Relaxed structures from a DFT study of Mn on B's site in BN (F-43m)

They can include metastable forms and reference structures, such as a clean host or a free molecule. Learned potentials proposed many of the starting structures, and made any amorphous part.

A periodic cell (B127MnN128, charge -1, net moment 5 μB), relaxed in DD-r2SCAN (22.4% exact exchange):
256
Lattice="-7.1836 7.1836 7.1836 7.1836 -7.1836 7.1836 7.1836 7.1836 -7.1836" pbc="T T T"
B 5.403 7.171 -5.375
N 6.298 6.277 -4.481
N 4.532 8.073 -4.446
B 3.594 3.585 -3.586
B 5.396 5.379 -3.583
B 3.604 7.171 -3.575
N 2.695 4.477 -2.681
N 6.29 4.484 -2.688
N 4.498 6.277 -2.681
N 2.697 8.078 -2.689
N 4.489 9.873 -2.691
B 10.807 1.832 -1.828
B 1.797 3.587 -1.791
B 5.39 3.586 -1.79
B 9.016 3.624 -1.828
B 3.594 5.382 -1.789
B 7.189 5.384 -1.79
B 1.798 7.184 -1.796
B 5.393 7.181 -1.789
B 3.591 8.977 -1.796
N 10.046 2.863 -1.067
N 0.898 0.901 -0.895
N 11.679 0.901 -0.894
N 2.693 2.691 -0.895
N 6.279 2.69 -0.894
N 0.899 4.49 -0.898
N 4.487 4.49 -0.894
N 8.085 4.496 -0.894
N 2.693 6.285 -0.896
N 6.285 6.288 -0.894
N 0.9 8.084 -0.897
N 4.489 8.082 -0.896
N 2.691 9.875 -0.897
N 0.898 11.674 -0.896
B -0.001 0 0.003
B 10.807 -0.032 0.037
B 1.795 1.796 0
B 5.388 1.796 0
Mn 8.979 1.796 0
B 12.57 1.796 0
B 3.591 3.592 0.003
B 7.151 3.624 0.037
B 1.795 5.388 0
B 5.371 5.403 0.008
B 8.979 5.387 0
B 0.004 7.188 -0.002
B 3.586 7.188 0.002
B 1.795 8.979 0
B 0.004 10.771 0.002
B 3.586 10.771 -0.002
N 0.899 -0.898 0.898
N -0.894 0.894 0.902
N 2.693 0.901 0.895
N 6.279 0.901 0.895
N 0.898 2.691 0.895
N 4.485 2.697 0.902
N 2.692 4.49 0.898
N 6.242 4.533 0.907
N 0.897 6.285 0.896
N 4.477 6.298 0.9
N 2.691 8.084 0.898
N 0.9 9.875 0.898
N -0.886 11.661 0.9
N 10.046 0.729 1.067
N 7.912 2.863 1.067
B 3.594 -1.79 1.789
B 1.797 0.005 1.791
B 5.39 0.006 1.79
B 9.016 -0.032 1.828
B -0.001 1.793 1.796
B 3.591 1.798 1.796
B 7.151 1.832 1.828
B 10.807 1.759 1.828
B 1.793 3.587 1.791
B 5.371 3.604 1.809
B 8.942 3.624 1.828
B -0.003 5.382 1.789
B 3.584 5.394 1.799
B 7.17 5.404 1.809
B 1.793 7.184 1.796
B 5.381 7.19 1.799
B 0 8.977 1.796
B 3.591 8.982 1.796
B -1.79 10.769 1.799
B 1.798 10.775 1.796
B 0.006 12.565 1.799
N 2.695 -0.885 2.681
N 6.29 -0.893 2.689
N 9.886 -0.941 2.737
N 0.899 0.898 2.694
N 4.487 0.902 2.694
N 8.085 0.901 2.7
N -0.896 2.69 2.694
N 2.692 2.694 2.694
N 6.242 2.703 2.737
N 9.873 2.69 2.7
N 0.896 4.477 2.681
N 4.476 4.498 2.703
N 8.072 4.533 2.737
N -0.907 6.277 2.681
N 2.689 6.285 2.691
N 6.276 6.298 2.703
N 0.894 8.078 2.69
N 4.489 8.086 2.691
N -0.899 9.873 2.691
N 2.697 9.881 2.69
N -2.686 11.661 2.703
N 0.901 11.673 2.691
B 1.803 -1.78 3.576
B 5.396 -1.787 3.584
B 8.987 -1.812 3.608
B 0.006 -0.003 3.598
B 3.594 0.007 3.586
B 7.189 0.006 3.589
B -1.781 1.788 3.608
B 1.795 1.796 3.592
B 5.371 1.804 3.608
B 8.979 1.796 3.591
B -0.003 3.585 3.586
B 3.584 3.594 3.598
B 7.17 3.604 3.608
B 10.769 3.586 3.589
B -1.805 5.379 3.584
B 1.788 5.372 3.576
B 5.379 5.396 3.6
B -0.013 7.171 3.576
B 3.585 7.189 3.595
B -1.812 8.972 3.576
B 1.795 8.979 3.593
B 0.005 10.769 3.595
N 2.702 -2.651 4.447
N 0.888 6.243 4.447
N -0.942 8.073 4.447
N 8.083 -4.49 4.49
N 6.298 -2.685 4.481
N 0.901 -0.895 4.49
N 4.498 -0.885 4.481
N 8.085 -0.898 4.493
N -0.886 0.896 4.503
N 2.693 0.9 4.49
N 6.285 0.902 4.493
N 0.897 2.692 4.49
N 4.477 2.695 4.503
N 8.077 2.697 4.494
N -0.907 4.477 4.481
N 2.689 4.487 4.49
N 6.276 4.498 4.503
N 9.873 4.49 4.493
N -2.707 6.277 4.481
N 4.484 6.291 4.495
N 2.69 8.085 4.484
N -2.697 9.873 4.49
N 0.901 9.874 4.484
B 7.183 -5.385 5.388
B 5.403 -3.579 5.375
B 3.604 -1.78 5.375
B 7.19 -1.79 5.385
B 1.798 0 5.388
B 5.393 0.007 5.385
B 0.004 1.794 5.393
B 3.586 1.798 5.393
B 7.183 1.798 5.388
B -1.803 3.585 5.385
B 1.793 3.592 5.388
B 5.381 3.594 5.395
B 8.976 3.592 5.388
B -3.599 5.382 5.385
B -0.013 5.371 5.375
B 3.585 5.391 5.394
B 7.181 5.394 5.395
B -5.39 7.188 5.393
B -1.813 7.171 5.375
B 1.759 7.151 5.356
B 5.384 7.189 5.394
B -0.033 8.943 5.356
B -3.592 8.977 5.388
N 0.728 7.912 6.117
N 6.289 -4.486 6.282
N 4.532 -2.651 6.277
N 2.697 -0.894 6.282
N 6.298 -0.885 6.284
N 0.9 0.898 6.289
N 4.489 0.9 6.286
N -0.899 2.692 6.286
N 2.691 2.694 6.289
N 6.285 2.694 6.288
N -2.707 4.477 6.284
N 0.894 4.485 6.282
N 4.489 4.487 6.29
N -0.942 6.243 6.277
N -4.492 6.285 6.286
N 2.69 6.279 6.289
N 6.288 6.285 6.29
N -2.699 8.078 6.282
B 3.623 -3.56 7.147
B -0.033 7.151 7.147
B 7.183 -3.592 7.181
B 5.403 -1.78 7.176
B 0 0 7.186
B 3.591 0 7.181
B -1.797 1.796 7.184
B 1.795 1.796 7.184
B 5.387 1.796 7.184
B 0 3.592 7.181
B 3.591 3.592 7.186
B -5.388 5.388 7.184
B -1.812 5.372 7.176
B 1.795 5.389 7.184
B 5.403 5.372 7.192
B -3.592 7.184 7.181
N 4.495 -4.493 8.078
N 2.69 -2.688 8.078
N 6.288 -2.694 8.078
N 0.894 -0.894 8.085
N 4.489 -0.895 8.078
N -0.899 0.9 8.082
N 2.691 0.898 8.079
N 6.285 0.898 8.08
N -2.694 2.694 8.08
N 0.9 2.694 8.079
N 4.489 2.692 8.082
N -4.491 4.49 8.08
N -0.899 4.487 8.078
N 2.697 4.485 8.085
N 4.532 6.243 8.091
N -2.697 6.285 8.078
N 0.901 6.279 8.078
B 5.384 -3.598 8.974
B 3.585 -1.799 8.974
B 1.793 0 8.98
B 5.381 -0.003 8.973
B 0.004 1.798 8.975
B 3.586 1.794 8.975
B -1.79 3.594 8.973
B 1.798 3.592 8.98
B 0.005 5.391 8.974
B 3.604 5.371 8.992
N 4.484 -2.699 9.872
N 2.689 -0.895 9.878
N 0.897 0.9 9.878
N 4.477 0.896 9.865
N -0.886 2.695 9.865
N 2.693 2.692 9.878
N -2.686 4.498 9.865
N 0.901 4.487 9.878
B 1.788 -1.78 10.791
B -0.003 0.007 10.782
B 3.584 -0.003 10.77
B -1.781 1.804 10.76
B 1.795 1.796 10.776
B -3.58 3.604 10.759
B 0.006 3.594 10.77
N -2.651 2.703 11.63
N 0.896 -0.885 11.686
N -0.896 0.902 11.673
N 2.692 0.898 11.673

A periodic cell (B127MnN128, charge +1, net moment 1 μB), relaxed in r2SCAN:
256
Lattice="-7.2192 7.2192 7.2192 7.2192 -7.2192 7.2192 7.2192 7.2192 -7.2192" pbc="T T T"
B 7.217 7.182 -7.181
N 8.124 6.299 -6.299
N 6.314 8.122 -6.314
B 7.216 5.403 -5.403
B 5.408 7.214 -5.406
N 4.516 4.514 -4.514
N 8.119 4.509 -4.508
N 6.316 6.316 -4.51
N 4.509 8.121 -4.509
B 3.626 3.615 -3.615
B 7.217 3.608 -3.607
B 10.816 3.615 -3.615
B 5.416 5.416 -3.607
B 9.019 5.415 -3.608
B 3.609 7.221 -3.606
B 7.217 7.219 -3.607
B 5.412 9.023 -3.606
B 3.607 10.826 -3.607
N 4.515 2.708 -2.708
N 8.119 2.707 -2.706
N 11.719 2.71 -2.709
N 2.731 4.535 -2.709
N 6.316 4.512 -2.706
N 9.92 4.515 -2.708
N 4.517 6.323 -2.706
N 2.706 8.122 -2.706
N 4.511 9.925 -2.707
N 2.708 11.729 -2.707
B 3.622 1.805 -1.804
B 7.218 1.805 -1.804
B 10.814 1.805 -1.804
B 5.418 3.611 -1.804
B 9.018 3.611 -1.805
B 1.852 3.653 -1.804
B 3.624 5.428 -1.803
B 7.218 5.415 -1.804
B 1.804 7.222 -1.804
B 5.417 7.223 -1.804
B 3.608 9.024 -1.804
B 1.804 10.826 -1.805
N 4.515 0.902 -0.901
N 8.119 0.903 -0.902
N 11.719 0.9 -0.899
N 2.717 2.71 -0.899
N 6.317 2.707 -0.902
N 9.921 2.708 -0.901
N 0.902 4.514 -0.902
N 4.516 4.515 -0.901
N 8.12 4.512 -0.903
N 2.708 6.319 -0.902
N 6.317 6.318 -0.902
N 4.511 8.123 -0.902
N 2.706 9.927 -0.903
N 0.902 11.731 -0.902
N 1.022 0.802 -0.801
B 3.626 -0.006 0.006
B 7.217 0.002 -0.002
B 10.816 -0.006 0.006
B 1.852 1.806 0.044
B 5.418 1.806 0.002
B 9.018 1.804 0.002
B 12.585 1.804 0.044
B 0 3.647 0.038
B 3.62 3.615 0.006
B 7.219 3.608 -0.002
B 10.81 3.615 0.006
B 1.809 5.422 0.005
B 5.417 5.415 -0.001
B 9.02 5.416 -0.002
B -0.001 7.222 0
B 3.607 7.222 -0.002
B 1.8 9.025 -0.003
B 3.609 10.827 -0.002
B 1.81 12.62 0.004
N 4.516 -0.904 0.905
N 8.119 -0.899 0.899
N 11.728 -0.903 0.904
N 2.731 0.9 0.925
N 6.316 0.903 0.903
N 9.92 0.901 0.906
N 0.902 2.707 0.905
N 4.516 2.708 0.906
N 8.12 2.707 0.903
N 11.705 2.71 0.925
N -0.907 4.529 0.92
N 2.708 4.513 0.904
N 6.317 4.509 0.899
N 9.92 4.514 0.905
N 0.901 6.319 0.903
N 4.509 6.316 0.9
N 8.121 6.316 0.901
N -0.902 8.121 0.901
N 2.7 8.123 0.897
N 6.315 8.122 0.902
N 0.9 9.927 0.901
N 4.509 9.927 0.9
N -0.904 11.73 0.903
N 2.708 11.728 0.904
B 3.608 -1.805 1.805
B 7.216 -1.794 1.794
B 10.828 -1.805 1.805
B 1.81 -0.004 1.819
B 5.416 0.002 1.807
B 9.019 0.002 1.805
B -0.001 1.805 1.813
B 3.624 1.807 1.819
B 7.218 1.805 1.806
B 10.812 1.803 1.819
B -1.812 3.613 1.819
B 1.809 3.615 1.813
B 5.417 3.608 1.805
B 9.02 3.607 1.807
B 0.001 5.425 1.816
B 3.608 5.415 1.805
B 7.22 5.403 1.794
B -1.802 7.221 1.805
B 1.801 7.221 1.804
B 5.407 7.216 1.792
B -0.001 9.024 1.804
B 3.593 9.026 1.791
B -1.803 10.827 1.804
B 1.8 10.827 1.805
N 4.509 -2.706 2.707
N 8.124 -2.69 2.69
N 2.708 -0.903 2.711
N 6.316 -0.901 2.707
N 9.927 -0.899 2.707
N 0.902 0.902 2.708
N 4.517 0.904 2.714
N 8.119 0.902 2.709
N -0.904 2.707 2.708
N 2.708 2.708 2.71
N 6.317 2.708 2.709
N 9.919 2.706 2.714
N -2.71 4.513 2.711
N 0.901 4.513 2.709
N 4.509 4.509 2.707
N 8.121 4.51 2.707
N -0.902 6.32 2.711
N 2.701 6.315 2.705
N 6.312 6.299 2.69
N -2.703 8.121 2.705
N 0.9 8.122 2.707
N 4.486 8.119 2.685
N -0.903 9.926 2.707
N 2.701 9.927 2.705
B 7.217 -3.572 3.572
B 5.408 -1.797 3.605
B 9.029 -1.791 3.606
B 3.609 0.003 3.612
B 7.217 0.003 3.61
B 1.804 1.806 3.613
B 5.417 1.805 3.614
B 9.019 1.804 3.614
B -0.001 3.609 3.613
B 3.607 3.607 3.613
B 7.219 3.607 3.61
B -1.802 5.414 3.611
B 1.801 5.413 3.612
B 5.407 5.401 3.606
B 9.028 5.406 3.605
B -3.599 7.213 3.604
B -0.001 7.221 3.612
B 3.591 7.214 3.604
B 7.219 7.182 3.572
B -1.801 9.023 3.609
B 1.799 9.025 3.609
B 5.365 9.025 3.567
N 8.241 -4.411 4.412
N 6.195 8.021 4.412
N 6.314 -2.705 4.513
N 0.9 -0.901 4.512
N 4.509 -0.9 4.512
N 8.121 -0.902 4.512
N -0.903 0.904 4.513
N 2.706 0.904 4.512
N 6.317 0.903 4.514
N 0.9 2.706 4.513
N 4.511 2.707 4.514
N 8.119 2.707 4.514
N -0.902 4.511 4.512
N 2.7 4.506 4.514
N 6.315 4.512 4.512
N -2.703 6.314 4.511
N 0.9 6.316 4.513
N 4.486 6.294 4.51
N 8.122 6.314 4.513
N -4.502 8.119 4.51
N -0.902 8.122 4.513
N 2.702 8.121 4.512
Mn 7.218 -5.414 5.415
B 5.365 -3.566 5.414
B 3.593 -1.791 5.413
B 7.218 -1.797 5.415
B 1.8 0.004 5.414
B 5.412 0.003 5.414
B -0.001 1.805 5.415
B 3.608 1.805 5.415
B 7.218 1.805 5.415
B -1.803 3.606 5.414
B 1.8 3.606 5.415
B 5.412 3.607 5.416
B -3.596 5.401 5.413
B -0.001 5.413 5.415
B 3.593 5.401 5.417
B 7.218 5.407 5.415
B -5.368 7.176 5.414
B -1.801 7.218 5.414
B 1.799 7.218 5.416
B 5.365 7.176 5.416
N 4.486 -2.685 6.32
N 2.7 -0.896 6.316
N 6.315 -0.902 6.317
N 0.9 0.904 6.317
N 4.511 0.902 6.316
N 8.119 0.903 6.316
N -0.902 2.706 6.317
N 2.706 2.706 6.317
N 6.317 2.707 6.316
N -2.702 4.506 6.316
N 0.9 4.511 6.318
N 4.509 4.51 6.318
N -4.488 6.294 6.32
N -0.903 6.316 6.317
N 2.701 6.314 6.318
N 6.314 6.314 6.317
N 6.195 -4.411 6.418
B 5.407 -1.791 7.223
B -0.001 0 7.217
B 3.607 0.002 7.217
B -1.807 1.806 7.217
B 1.804 1.804 7.217
B 5.417 1.804 7.216
B -0.002 3.609 7.217
B 3.609 3.607 7.217
B 7.217 3.607 7.219
B -1.803 5.413 7.217
B 1.8 5.414 7.218
B 5.408 5.406 7.225
N 4.509 -0.899 8.123
N 2.708 0.902 8.119
N 0.902 2.707 8.121
N 4.517 2.706 8.116
N -0.904 4.513 8.12
N 2.708 4.513 8.119
B 3.608 -1.805 9.024
B 1.809 -0.005 9.016
B -0.001 1.805 9.016
B 3.624 1.803 9.011
B -1.811 3.615 9.016
B 1.81 3.613 9.011
N 2.708 -0.903 9.926
N 0.902 0.903 9.924
N -0.905 2.707 9.924
N 2.731 2.71 9.904
B 1.852 1.804 10.786

A periodic cell (B127MnN128, net moment 4 μB), relaxed in r2SCAN:
256
Lattice="-7.2192 7.2192 7.2192 7.2192 -7.2192 7.2192 7.2192 7.2192 -7.2192" pbc="T T T"
N 4.521 4.519 -4.517
N 8.12 4.505 -4.505
N 6.319 6.319 -4.515
B 3.628 3.623 -3.615
B 7.219 3.607 -3.606
B 10.82 3.61 -3.609
B 5.42 5.421 -3.611
B 9.021 5.413 -3.606
B 3.615 7.226 -3.611
B 3.607 10.827 -3.606
N 4.518 2.711 -2.708
N 8.119 2.706 -2.705
N 11.715 2.709 -2.705
N 6.318 4.515 -2.707
N 9.918 4.516 -2.706
N 2.75 4.556 -2.709
N 4.525 6.331 -2.708
N 2.709 8.124 -2.707
N 2.71 11.724 -2.706
B 3.619 1.805 -1.804
B 7.218 1.805 -1.804
B 10.817 1.805 -1.804
B 5.417 3.612 -1.805
B 9.019 3.612 -1.804
B 1.856 3.662 -1.818
B 3.63 5.436 -1.807
B 7.218 5.417 -1.804
B 1.806 7.223 -1.805
B 5.42 7.226 -1.805
B 3.611 9.024 -1.804
B 1.806 10.825 -1.804
N 8.119 0.903 -0.903
N 2.721 2.709 -0.903
N 6.317 2.706 -0.904
N 9.918 2.711 -0.9
N 0.903 4.527 -0.903
N 4.518 4.516 -0.903
N 8.118 4.515 -0.901
N 2.71 6.324 -0.903
N 6.317 6.32 -0.901
N 4.514 8.123 -0.901
N 2.709 9.924 -0.901
N 0.905 11.724 -0.9
B 7.219 0.002 -0.002
B 10.82 -0.001 0
B 1.846 1.782 0.02
B 5.417 1.804 0.001
B 9.019 1.806 0.001
B 12.59 1.828 0.02
B 3.616 3.61 0
B 7.217 3.607 -0.002
B 10.808 3.623 0.006
B 1.804 5.422 0
B 5.415 5.413 -0.002
B 3.607 7.221 -0.002
B 1.802 9.023 -0.002
B 0 10.825 0.001
B 1.817 12.614 0.006
B 0.021 14.396 0.02
N 4.521 -0.909 0.908
N 8.12 -0.895 0.897
N 2.737 0.894 0.927
N 6.317 0.903 0.903
N 9.921 0.904 0.903
N 0.896 2.702 0.89
N 4.515 2.705 0.903
N 8.119 2.707 0.903
N 11.699 2.715 0.928
N -0.912 4.543 0.928
N 2.705 4.511 0.899
N 6.316 4.505 0.897
N 9.915 4.519 0.908
N 0.899 6.321 0.903
N 4.507 6.313 0.897
N 8.117 6.319 0.906
N -0.903 8.123 0.903
N 2.699 8.122 0.897
N 6.314 8.12 0.907
N 0.901 9.925 0.903
N 4.513 9.923 0.906
N -0.902 11.727 0.903
N 2.713 11.721 0.908
N 0.909 13.505 0.927
B 3.613 -1.81 1.809
B 7.222 -1.792 1.796
B 10.832 -1.8 1.801
B 1.812 -0.009 1.815
B 5.418 0 1.808
B 9.023 0.005 1.802
B 12.634 0.002 1.799
B -0.001 1.805 1.798
B 3.621 1.801 1.815
B 7.218 1.805 1.805
B 10.815 1.809 1.815
B -1.815 3.618 1.815
B 1.802 3.608 1.799
B 5.413 3.605 1.802
B 9.018 3.609 1.808
B -0.005 5.427 1.815
B 3.604 5.41 1.801
B 7.214 5.401 1.795
B -1.806 7.224 1.808
B 1.799 7.219 1.802
B 5.404 7.21 1.795
B -0.001 9.024 1.805
B 3.596 9.02 1.796
B -1.801 10.829 1.802
B 1.803 10.824 1.808
B 0.003 12.621 1.815
N 4.512 -2.709 2.712
N 8.128 -2.676 2.683
N 2.71 -0.907 2.713
N 6.317 -0.898 2.707
N 9.932 -0.892 2.702
N 0.902 0.901 2.704
N 4.518 0.903 2.714
N 8.12 0.904 2.708
N 11.732 0.906 2.705
N -0.905 2.708 2.704
N 2.704 2.704 2.705
N 6.316 2.706 2.708
N 9.918 2.707 2.714
N -2.713 4.516 2.713
N 0.898 4.51 2.705
N 4.504 4.502 2.702
N 8.119 4.507 2.707
N -0.903 6.324 2.714
N 2.696 6.31 2.702
N 6.308 6.285 2.683
N -2.704 8.123 2.707
N 0.9 8.122 2.708
N 4.48 8.114 2.683
N -0.902 9.926 2.708
N 2.701 9.925 2.707
B 7.241 -3.568 3.591
B 5.413 -1.798 3.61
B 9.036 -1.785 3.604
B 0 0.002 3.608
B 3.61 0.002 3.613
B 7.219 0.003 3.61
B -1.804 1.806 3.608
B 1.802 1.804 3.608
B 5.415 1.804 3.613
B 9.021 1.806 3.613
B -0.002 3.608 3.608
B 3.602 3.603 3.608
B 7.217 3.606 3.61
B -1.804 5.416 3.613
B 1.797 5.408 3.608
B 5.4 5.395 3.604
B 9.024 5.407 3.61
B -3.603 7.218 3.61
B -0.002 7.221 3.613
B 3.589 7.206 3.604
B 7.195 7.177 3.591
B -1.803 9.025 3.61
B 1.8 9.023 3.61
B 5.371 9.001 3.591
N 8.282 -4.351 4.406
N 6.155 7.96 4.406
N 6.314 -2.692 4.514
N 0.899 -0.9 4.512
N 4.507 -0.896 4.513
N 8.124 -0.896 4.511
N -0.9 0.906 4.511
N 2.703 0.904 4.512
N 6.316 0.904 4.514
N -2.706 2.705 4.512
N 0.898 2.704 4.511
N 4.508 2.705 4.512
N 8.12 2.706 4.514
N -0.902 4.509 4.512
N 2.692 4.498 4.511
N 6.312 4.505 4.511
N -2.702 6.313 4.513
N 0.899 6.314 4.512
N 4.467 6.273 4.51
N 8.122 6.302 4.514
N -4.498 8.12 4.514
N -0.902 8.122 4.514
N 2.699 8.118 4.511
Mn 7.218 -5.414 5.415
B 5.361 -3.558 5.429
B 3.587 -1.784 5.418
B 7.218 -1.794 5.415
B 1.797 0.007 5.416
B 5.411 0.004 5.416
B -0.001 1.805 5.415
B 3.605 1.805 5.415
B 7.218 1.805 5.415
B -1.799 3.603 5.416
B 1.797 3.603 5.414
B 5.411 3.606 5.414
B -3.59 5.393 5.418
B -0.001 5.411 5.415
B 3.587 5.393 5.412
B 7.218 5.403 5.415
B -5.363 7.167 5.428
B -1.802 7.217 5.416
B 1.8 7.217 5.414
B 5.361 7.167 5.401
N 4.467 -2.663 6.32
N 2.692 -0.888 6.318
N 6.312 -0.896 6.319
N 0.898 0.906 6.319
N 4.508 0.905 6.318
N 8.12 0.904 6.316
N -0.9 2.704 6.319
N 2.703 2.705 6.318
N 6.316 2.706 6.316
N -2.694 4.498 6.318
N 0.899 4.509 6.318
N 4.507 4.505 6.316
N -4.469 6.273 6.32
N -0.901 6.314 6.318
N 2.699 6.313 6.316
N 6.314 6.302 6.316
N -2.702 8.118 6.319
N 4.496 8.12 6.316
N 6.155 -4.351 6.425
N -6.157 7.961 6.424
B 7.195 -3.568 7.239
B 1.797 -1.798 7.222
B 5.4 -1.785 7.226
B -0.002 0.002 7.222
B 3.602 0.007 7.222
B 7.217 0.003 7.22
B -1.804 1.804 7.222
B 1.802 1.806 7.222
B 5.415 1.806 7.217
B -3.604 3.603 7.222
B 0 3.608 7.222
B 3.61 3.608 7.217
B -1.799 5.408 7.222
B 1.802 5.416 7.217
B 5.412 5.407 7.219
B -3.591 7.206 7.226
N 6.32 -6.312 8.11
N 4.504 -0.892 8.127
N 2.704 0.906 8.125
N 0.902 2.708 8.126
N 4.518 2.707 8.116
N -0.9 4.51 8.125
N 2.71 4.516 8.117
N 4.512 6.318 8.118
B 3.604 -1.8 9.029
B 1.802 0.002 9.031
B -0.001 1.805 9.032
B 3.621 1.809 9.015
B -1.804 3.608 9.031
B 1.812 3.618 9.014
N 2.705 -0.901 9.931
N 0.896 0.907 9.939
N -0.899 2.702 9.939
N 2.737 2.715 9.902
B 1.846 1.827 10.81
